Relaxed surfaces of HfP2Zn (P3m1)

Miller indices refer to the conventional cell with roughly a = 3.8 Å, c = 6.1 Å. A slab's termination, or an adsorbate's site, needn't be the most stable one. Unless it was free, the lattice is the bulk crystal's, which may come from another functional.

A (01-11) slab (5 Hf, 10 P and 5 Zn atoms), relaxed in r2SCAN with the first 4 atoms held:
20
Lattice="3.773 0 0 -1.8865 7.1029 0 0 0 27.6624" pbc="T T F"
P 1.887 1.254 13.302
Hf 0 2.983 13.633
P 1.887 4.915 13.859
Zn 0 6.316 14.36
P 0 5.434 7.563
P 1.885 1.837 8.046
Hf 1.887 7.038 8.049
Zn -0.001 3.287 8.321
P 1.887 6.946 10.558
Hf 1.887 1.602 10.685
P 0 3.468 10.983
Zn 1.886 4.841 11.407
P 0 2.78 16.271
Hf 1.887 4.482 16.469
P 0 6.495 16.716
Zn 0.001 0.774 17.373
Hf 0 6.118 19.146
P 1.886 4.392 19.211
Zn 1.887 2.165 19.59
P 0 0.793 19.817

A (01-11) slab (10 Hf, 20 P and 10 Zn atoms), relaxed in r2SCAN with the first 16 atoms held:
40
Lattice="7.3491 0 0 1.937 7.2932 0 0 0 29.5062" pbc="T T F"
P 1.696 1.501 12.245
P 2.665 5.148 12.245
Hf 3.852 2.881 12.576
Hf 4.82 6.527 12.576
P 5.234 0.562 12.802
P 6.203 4.208 12.802
Zn 7.073 2.025 13.302
Zn 8.042 5.672 13.302
P 3.634 2.939 15.146
P 4.602 6.585 15.146
Hf 4.82 0.672 15.477
Hf 5.789 4.318 15.477
P 7.171 1.999 15.703
P 8.14 5.646 15.703
Zn 1.661 3.463 16.204
Zn 2.63 7.109 16.204
Zn 7.363 5.862 8.941
P 7.126 0.096 9.188
P 8.048 3.682 9.181
P 5.173 6.441 9.735
Hf 1.88 1.471 9.798
P 4.121 2.804 9.771
Hf 2.825 5.089 9.806
Zn 5.211 0.805 10.409
Zn 6.039 4.038 10.407
P 4.542 0.762 18.023
P 5.506 4.379 18.026
Hf 6.676 2.131 18.426
P 1.751 3.438 18.543
Hf 7.654 5.778 18.483
P 2.732 7.079 18.549
Zn 2.646 1.226 19.27
Zn 3.646 4.907 19.286
P 7.527 5.834 20.949
P 6.567 2.137 21.018
Hf 1.42 3.577 21.021
Hf 2.417 7.109 21.032
Zn 4.399 2.702 21.499
P 2.569 1.271 21.629
P 3.593 4.895 21.664

A (01-12) slab (7 Hf, 14 P and 7 Zn atoms), relaxed in r2SCAN with the first 12 atoms held:
28
Lattice="3.773 0 0 0 9.0819 0 0 0 29.2561" pbc="T T F"
P 1.887 6.587 12.038
Zn 0 8.075 12.065
Hf 0 4.684 12.441
P 1.887 2.94 12.68
Zn 1.887 1.344 14.334
P 0 8.938 14.307
Hf 1.887 7.036 14.71
P 0 5.291 14.949
P 1.887 2.207 16.576
Zn 0 3.695 16.603
Hf 0 0.305 16.979
P 1.887 7.643 17.218
P 1.887 1.782 7.393
Zn 0 3.028 7.778
P 1.887 7.349 7.964
Hf 0 8.985 8.086
P 0 4.287 9.742
Zn 1.887 5.85 9.682
Hf 1.887 2.378 10.186
P 0 0.635 10.483
P 0 4.606 18.772
Zn 1.887 6.153 18.987
Hf 1.887 2.641 19.296
P 0 0.926 19.503
Zn 0 8.142 20.792
Hf 0 4.927 21.238
P 1.887 6.89 21.317
P 1.887 3.324 21.723

A (01-13) slab (7 Hf, 14 P and 7 Zn atoms), relaxed in r2SCAN with the first 10 atoms held:
28
Lattice="3.773 0 0 -1.8865 11.6561 0 0 0 27.2104" pbc="T T F"
P 1.887 7.27 11.299
Hf 0 5.482 12.065
P 1.887 3.818 12.639
Zn 1.887 11.482 12.804
P 0 10.017 13.067
Hf 1.887 8.23 13.833
P 0 6.565 14.407
Zn 1.887 2.574 14.572
P 0 1.109 14.835
Hf 0 10.978 15.601
P 1.887 1.534 7.64
Zn 0 2.803 7.744
Hf 1.887 11.509 8.709
P 0 9.879 8.917
P 0 4.527 9.292
Zn 1.887 5.801 9.566
Hf 1.887 2.702 10.332
P 0 1.09 10.899
Zn 0 8.843 10.955
P 1.887 9.281 16.143
Zn 0 5.389 16.439
P 1.887 3.851 16.509
Hf 0 1.908 17.461
Zn 1.887 7.722 17.804
P 1.887 0.3 17.91
P 0 6.592 18.553
Hf 1.887 4.629 18.867
P 0 3.165 19.664
